Relaxed structures from a DFT study of the aqueous equilibrium [As(OH)3] + C2H5NO2 ⇌ [As(C2H4NO2)(OH)2] + H2O; ligand, in any protonation state: glycinate

They can include metastable forms and fragments. Learned potentials proposed many of the starting structures.

A dissolved species (1 As, 2 C, 6 H, 1 N and 4 O atoms, singlet), relaxed in B3LYP-D4 in a continuum of water:
14
pbc="F F F"
As 0.161 2.119 -0.188
N 1.117 0.283 -0.412
C 0.334 -0.957 -0.637
C -0.442 -1.462 0.587
O -0.992 -2.577 0.45
O -0.482 -0.748 1.633
H 1.726 0.183 0.412
H 1.749 0.422 -1.211
H 1.025 -1.747 -0.963
H -0.377 -0.777 -1.455
O -1.367 1.602 -0.972
O -0.2 1.828 1.519
H -0.353 0.835 1.66
H -1.898 0.996 -0.424

A dissolved species (1 As, 2 C, 4 H, 1 N and 3 O atoms, singlet), relaxed in B3LYP-D4 in a continuum of water:
11
pbc="F F F"
As -2.008 0.437 0.136
N -0.016 0.702 0.851
C 0.901 -0.129 0.056
C 0.308 -0.401 -1.322
O 0.987 -0.856 -2.233
O -0.97 -0.136 -1.446
H 0.004 0.46 1.847
H 0.214 1.699 0.77
H 1.041 -1.1 0.554
H 1.883 0.349 -0.056
O -2.342 -1.025 0.842

A dissolved species (1 As, 2 C, 6 H, 1 N and 4 O atoms, singlet), relaxed in B3LYP-D4 in a continuum of water:
14
pbc="F F F"
As -0.66 0.999 2.747
N 1.351 -0.626 -2.005
C 0.07 -0.448 -1.276
C 0.313 0.065 0.138
O -0.776 0.243 0.804
O 1.46 0.267 0.545
H 1.87 0.26 -2.085
H 1.97 -1.297 -1.528
H -0.447 -1.416 -1.239
H -0.554 0.263 -1.832
O -0.516 -0.452 3.567
O -2.502 1.13 2.747
H 1.185 -0.977 -2.958
H -2.765 1.989 2.375

A dissolved species (1 As, 2 C, 6 H, 1 N and 4 O atoms, singlet), relaxed in B3LYP-D4 in a continuum of water:
14
pbc="F F F"
As -0.614 0.552 -1.377
N -0.561 0.006 0.616
C 0.308 -1.144 0.944
C 1.618 -1.104 0.15
O 1.626 -0.362 -0.88
O 2.559 -1.823 0.544
H -0.262 0.85 1.123
H -1.531 -0.177 0.9
H 0.515 -1.162 2.023
H -0.224 -2.069 0.678
O -2.132 1.523 -1.058
O 0.327 2.067 -1.156
H -2.899 1.017 -1.375
H 1.269 1.824 -1.133

A dissolved species with 12 outer waters (1 As, 2 C, 30 H, 1 N and 16 O atoms, singlet), relaxed in B3LYP-D4 in a continuum of water:
50
pbc="F F F"
As -0.28 -1.096 -1.909
N -0.676 -1.378 0.07
C 0.285 -2.137 0.895
C 1.683 -2.203 0.289
O 1.794 -1.976 -0.941
O 2.637 -2.516 1.056
H -0.817 -0.43 0.483
H -1.594 -1.87 0.097
H 0.333 -1.699 1.9
H -0.069 -3.175 0.995
O -1.868 -0.192 -2.083
O 0.556 0.484 -1.723
H -2.553 -0.793 -2.476
H 1.424 0.46 -1.23
O 4.747 -1.017 0.151
H 4.081 -1.657 0.506
H 5.298 -0.778 0.911
O 1.296 4.742 -0.889
H 0.593 4.047 -0.838
H 1.205 5.254 -0.071
O 2.765 0.891 -0.259
H 3.525 0.269 -0.174
H 3.144 1.767 -0.522
O -3.42 0.841 -0.075
H -2.809 0.545 -0.794
H -2.856 0.843 0.717
O 1.697 1.045 2.3
H 2.106 0.992 1.403
H 2 0.232 2.765
O -0.914 1.125 1.484
H -0.826 1.795 0.772
H -0.006 1.071 1.876
O -2.972 -3.066 0.232
H -3.78 -2.522 0.081
H -3.055 -3.395 1.14
O 2.639 -1.309 3.494
H 2.614 -1.845 2.663
H 1.997 -1.73 4.085
O 3.665 3.383 -0.944
H 3.995 3.431 -1.854
H 2.826 3.912 -0.945
O -4.984 -1.329 -0.431
H -4.523 -0.48 -0.197
H -5.89 -1.26 -0.096
O -3.918 -1.8 -2.931
H -4.443 -1.425 -3.653
H -4.457 -1.66 -2.118
O -0.568 2.745 -0.777
H -0.217 1.926 -1.215
H -1.408 2.937 -1.222
